Relaxed structures: Nb3TiC2Sn2

In Nb3TiC2Sn2, every C atom was replaced by B, Si or Ge. Each began in the structure of Nb3TiC2Sn2, and the atoms and the lattice relaxed within its symmetry.

Nb3TiC2Sn2 (P3m1), relaxed in PBEsol (our DFT code):
{"group": "P3m1", "cell": {"a": 3.201, "c": 13.776}, "sites": [["C", "1c", "2/3", "1/3", 0.4177], ["C", "1c", "2/3", "1/3", 0.9236], ["Nb", "1a", 0, 0, 0.3342], ["Nb", "1b", "1/3", "2/3", 0.5013], ["Nb", "1b", "1/3", "2/3", 0.8369], ["Sn", "1a", 0, 0, 0.6695], ["Sn", "1b", "1/3", "2/3", 0.1656], ["Ti", "1a", 0, 0, 0.0008]]}

Nb3TiC2Sn2 (P3m1), relaxed in OFR2 (VASP):
{"group": "P3m1", "cell": {"a": 3.233, "c": 13.658}, "sites": [["C", "1c", "2/3", "1/3", 0.4179], ["C", "1c", "2/3", "1/3", 0.9229], ["Nb", "1a", 0, 0, 0.3341], ["Nb", "1b", "1/3", "2/3", 0.502], ["Nb", "1b", "1/3", "2/3", 0.8375], ["Sn", "1a", 0, 0, 0.6698], ["Sn", "1b", "1/3", "2/3", 0.1656], ["Ti", "1a", 0, 0, 0.9998]]}

Nb3TiC2Sn2 (P3m1), relaxed in r2SCAN+SOC (our DFT code):
{"group": "P3m1", "cell": {"a": 3.247, "c": 13.733}, "sites": [["C", "1c", "2/3", "1/3", 0.4179], ["C", "1c", "2/3", "1/3", 0.9228], ["Nb", "1a", 0, 0, 0.3346], ["Nb", "1b", "1/3", "2/3", 0.5015], ["Nb", "1b", "1/3", "2/3", 0.8383], ["Sn", "1a", 0, 0, 0.6699], ["Sn", "1b", "1/3", "2/3", 0.1656], ["Ti", "1a", 0, 0, 0.9991]]}

Nb3TiC2Sn2 (P3m1), relaxed in HISS (our DFT code):
{"group": "P3m1", "cell": {"a": 3.223, "c": 13.629}, "sites": [["C", "1c", "2/3", "1/3", 0.418], ["C", "1c", "2/3", "1/3", 0.9227], ["Nb", "1a", 0, 0, 0.3352], ["Nb", "1b", "1/3", "2/3", 0.501], ["Nb", "1b", "1/3", "2/3", 0.8395], ["Sn", "1a", 0, 0, 0.67], ["Sn", "1b", "1/3", "2/3", 0.1656], ["Ti", "1a", 0, 0, 0.9976]]}

Nb3TiC2Sn2 (P3m1), relaxed in HSE06 (our DFT code):
{"group": "P3m1", "cell": {"a": 3.233, "c": 13.675}, "sites": [["C", "1c", "2/3", "1/3", 0.418], ["C", "1c", "2/3", "1/3", 0.9225], ["Nb", "1a", 0, 0, 0.3353], ["Nb", "1b", "1/3", "2/3", 0.501], ["Nb", "1b", "1/3", "2/3", 0.8395], ["Sn", "1a", 0, 0, 0.67], ["Sn", "1b", "1/3", "2/3", 0.1657], ["Ti", "1a", 0, 0, 0.9977]]}

Nb3TiC2Sn2 (P3m1), relaxed in LDA (SIESTA):
{"group": "P3m1", "cell": {"a": 3.19, "c": 13.69}, "sites": [["C", "1c", "2/3", "1/3", 0.4175], ["C", "1c", "2/3", "1/3", 0.924], ["Nb", "1a", 0, 0, 0.3338], ["Nb", "1b", "1/3", "2/3", 0.5013], ["Nb", "1b", "1/3", "2/3", 0.8373], ["Sn", "1a", 0, 0, 0.6696], ["Sn", "1b", "1/3", "2/3", 0.165], ["Ti", "1a", 0, 0, 0.0009]]}

Nb3TiB2Sn2 (P3m1), relaxed in PBEsol (our DFT code):
{"group": "P3m1", "cell": {"a": 3.243, "c": 13.964}, "sites": [["B", "1c", "2/3", "1/3", 0.4181], ["B", "1c", "2/3", "1/3", 0.9216], ["Nb", "1a", 0, 0, 0.33], ["Nb", "1b", "1/3", "2/3", 0.5065], ["Nb", "1b", "1/3", "2/3", 0.833], ["Sn", "1a", 0, 0, 0.6697], ["Sn", "1b", "1/3", "2/3", 0.1661], ["Ti", "1a", 0, 0, 0.0046]]}

Nb3TiB2Sn2 (P3m1), relaxed in HISS (our DFT code):
{"group": "P3m1", "cell": {"a": 3.249, "c": 13.924}, "sites": [["B", "1c", "2/3", "1/3", 0.4181], ["B", "1c", "2/3", "1/3", 0.9216], ["Nb", "1a", 0, 0, 0.3313], ["Nb", "1b", "1/3", "2/3", 0.5051], ["Nb", "1b", "1/3", "2/3", 0.8337], ["Sn", "1a", 0, 0, 0.6694], ["Sn", "1b", "1/3", "2/3", 0.1666], ["Ti", "1a", 0, 0, 0.0038]]}

Nb3TiB2Sn2 (P3m1), relaxed in HSE06 (our DFT code):
{"group": "P3m1", "cell": {"a": 3.26, "c": 13.962}, "sites": [["B", "1c", "2/3", "1/3", 0.4181], ["B", "1c", "2/3", "1/3", 0.9215], ["Nb", "1a", 0, 0, 0.3313], ["Nb", "1b", "1/3", "2/3", 0.5051], ["Nb", "1b", "1/3", "2/3", 0.8338], ["Sn", "1a", 0, 0, 0.6694], ["Sn", "1b", "1/3", "2/3", 0.1668], ["Ti", "1a", 0, 0, 0.0036]]}

Nb3TiSi2Sn2 (P3m1), relaxed in PBEsol (our DFT code):
{"group": "P3m1", "cell": {"a": 3.596, "c": 13.272}, "sites": [["Nb", "1a", 0, 0, 0.3155], ["Nb", "1b", "1/3", "2/3", 0.5206], ["Nb", "1b", "1/3", "2/3", 0.817], ["Si", "1c", "2/3", "1/3", 0.4178], ["Si", "1c", "2/3", "1/3", 0.922], ["Sn", "1a", 0, 0, 0.6686], ["Sn", "1b", "1/3", "2/3", 0.1668], ["Ti", "1a", 0, 0, 0.0213]]}

Nb3TiSi2Sn2 (P3m1), relaxed in HISS (our DFT code):
{"group": "P3m1", "cell": {"a": 3.598, "c": 13.227}, "sites": [["Nb", "1a", 0, 0, 0.3155], ["Nb", "1b", "1/3", "2/3", 0.52], ["Nb", "1b", "1/3", "2/3", 0.8169], ["Si", "1c", "2/3", "1/3", 0.4177], ["Si", "1c", "2/3", "1/3", 0.9223], ["Sn", "1a", 0, 0, 0.6684], ["Sn", "1b", "1/3", "2/3", 0.1672], ["Ti", "1a", 0, 0, 0.0216]]}

Nb3TiSi2Sn2 (P3m1), relaxed in HSE06 (our DFT code):
{"group": "P3m1", "cell": {"a": 3.61, "c": 13.274}, "sites": [["Nb", "1a", 0, 0, 0.3157], ["Nb", "1b", "1/3", "2/3", 0.5203], ["Nb", "1b", "1/3", "2/3", 0.8174], ["Si", "1c", "2/3", "1/3", 0.4179], ["Si", "1c", "2/3", "1/3", 0.9218], ["Sn", "1a", 0, 0, 0.6686], ["Sn", "1b", "1/3", "2/3", 0.1673], ["Ti", "1a", 0, 0, 0.0207]]}

Nb3TiGe2Sn2 (P3m1), relaxed in PBEsol (our DFT code):
{"group": "P3m1", "cell": {"a": 3.643, "c": 13.335}, "sites": [["Ge", "1c", "2/3", "1/3", 0.4175], ["Ge", "1c", "2/3", "1/3", 0.9232], ["Nb", "1a", 0, 0, 0.3114], ["Nb", "1b", "1/3", "2/3", 0.5239], ["Nb", "1b", "1/3", "2/3", 0.8134], ["Sn", "1a", 0, 0, 0.6685], ["Sn", "1b", "1/3", "2/3", 0.1668], ["Ti", "1a", 0, 0, 0.025]]}

Nb3TiGe2Sn2 (P3m1), relaxed in OFR2 (VASP):
{"group": "P3m1", "cell": {"a": 3.676, "c": 13.247}, "sites": [["Ge", "1c", "2/3", "1/3", 0.4175], ["Ge", "1c", "2/3", "1/3", 0.923], ["Nb", "1a", 0, 0, 0.3113], ["Nb", "1b", "1/3", "2/3", 0.5237], ["Nb", "1b", "1/3", "2/3", 0.8126], ["Sn", "1a", 0, 0, 0.6683], ["Sn", "1b", "1/3", "2/3", 0.1673], ["Ti", "1a", 0, 0, 0.0259]]}

Nb3TiGe2Sn2 (P3m1), relaxed in r2SCAN+SOC (our DFT code):
{"group": "P3m1", "cell": {"a": 3.694, "c": 13.318}, "sites": [["Ge", "1c", "2/3", "1/3", 0.4174], ["Ge", "1c", "2/3", "1/3", 0.9231], ["Nb", "1a", 0, 0, 0.3116], ["Nb", "1b", "1/3", "2/3", 0.5234], ["Nb", "1b", "1/3", "2/3", 0.813], ["Sn", "1a", 0, 0, 0.6683], ["Sn", "1b", "1/3", "2/3", 0.1673], ["Ti", "1a", 0, 0, 0.0256]]}

Nb3TiGe2Sn2 (P3m1), relaxed in HISS (our DFT code):
{"group": "P3m1", "cell": {"a": 3.652, "c": 13.271}, "sites": [["Ge", "1c", "2/3", "1/3", 0.4173], ["Ge", "1c", "2/3", "1/3", 0.9238], ["Nb", "1a", 0, 0, 0.3118], ["Nb", "1b", "1/3", "2/3", 0.5227], ["Nb", "1b", "1/3", "2/3", 0.8121], ["Sn", "1a", 0, 0, 0.6679], ["Sn", "1b", "1/3", "2/3", 0.1673], ["Ti", "1a", 0, 0, 0.0267]]}

Nb3TiGe2Sn2 (P3m1), relaxed in HSE06 (our DFT code):
{"group": "P3m1", "cell": {"a": 3.662, "c": 13.331}, "sites": [["Ge", "1c", "2/3", "1/3", 0.4174], ["Ge", "1c", "2/3", "1/3", 0.9233], ["Nb", "1a", 0, 0, 0.3117], ["Nb", "1b", "1/3", "2/3", 0.5232], ["Nb", "1b", "1/3", "2/3", 0.8126], ["Sn", "1a", 0, 0, 0.668], ["Sn", "1b", "1/3", "2/3", 0.1674], ["Ti", "1a", 0, 0, 0.0259]]}

Nb3TiGe2Sn2 (P3m1), relaxed in LDA (SIESTA):
{"group": "P3m1", "cell": {"a": 3.636, "c": 13.229}, "sites": [["Ge", "1c", "2/3", "1/3", 0.4173], ["Ge", "1c", "2/3", "1/3", 0.9235], ["Nb", "1a", 0, 0, 0.3107], ["Nb", "1b", "1/3", "2/3", 0.5243], ["Nb", "1b", "1/3", "2/3", 0.8135], ["Sn", "1a", 0, 0, 0.6688], ["Sn", "1b", "1/3", "2/3", 0.1663], ["Ti", "1a", 0, 0, 0.0251]]}

Nb3TiB2Sn2 (P3m1), held on the lattice of Nb3TiC2Sn2, relaxed in r2SCAN (our DFT code):
{"group": "P3m1", "cell": {"a": 3.248, "c": 13.731}, "sites": [["B", "1c", "2/3", "1/3", 0.4178], ["B", "1c", "2/3", "1/3", 0.9221], ["Nb", "1a", 0, 0, 0.3291], ["Nb", "1b", "1/3", "2/3", 0.5069], ["Nb", "1b", "1/3", "2/3", 0.8329], ["Sn", "1a", 0, 0, 0.6698], ["Sn", "1b", "1/3", "2/3", 0.1656], ["Ti", "1a", 0, 0, 0.0055]]}

Nb3TiB2Sn2 (P3m1), held on the lattice of Nb3TiC2Sn2, relaxed in PBEsol (our DFT code):
{"group": "P3m1", "cell": {"a": 3.201, "c": 13.77}, "sites": [["B", "1c", "2/3", "1/3", 0.4178], ["B", "1c", "2/3", "1/3", 0.9225], ["Nb", "1a", 0, 0, 0.3286], ["Nb", "1b", "1/3", "2/3", 0.5072], ["Nb", "1b", "1/3", "2/3", 0.8325], ["Sn", "1a", 0, 0, 0.6698], ["Sn", "1b", "1/3", "2/3", 0.1654], ["Ti", "1a", 0, 0, 0.0059]]}

Nb3TiB2Sn2 (P3m1), held on the lattice of Nb3TiC2Sn2, relaxed in HISS (our DFT code):
{"group": "P3m1", "cell": {"a": 3.223, "c": 13.629}, "sites": [["B", "1c", "2/3", "1/3", 0.4177], ["B", "1c", "2/3", "1/3", 0.9223], ["Nb", "1a", 0, 0, 0.3298], ["Nb", "1b", "1/3", "2/3", 0.506], ["Nb", "1b", "1/3", "2/3", 0.833], ["Sn", "1a", 0, 0, 0.6694], ["Sn", "1b", "1/3", "2/3", 0.166], ["Ti", "1a", 0, 0, 0.0053]]}

Nb3TiB2Sn2 (P3m1), held on the lattice of Nb3TiC2Sn2, relaxed in HSE06 (our DFT code):
{"group": "P3m1", "cell": {"a": 3.233, "c": 13.675}, "sites": [["B", "1c", "2/3", "1/3", 0.4178], ["B", "1c", "2/3", "1/3", 0.9222], ["Nb", "1a", 0, 0, 0.3299], ["Nb", "1b", "1/3", "2/3", 0.506], ["Nb", "1b", "1/3", "2/3", 0.8331], ["Sn", "1a", 0, 0, 0.6694], ["Sn", "1b", "1/3", "2/3", 0.1661], ["Ti", "1a", 0, 0, 0.0051]]}
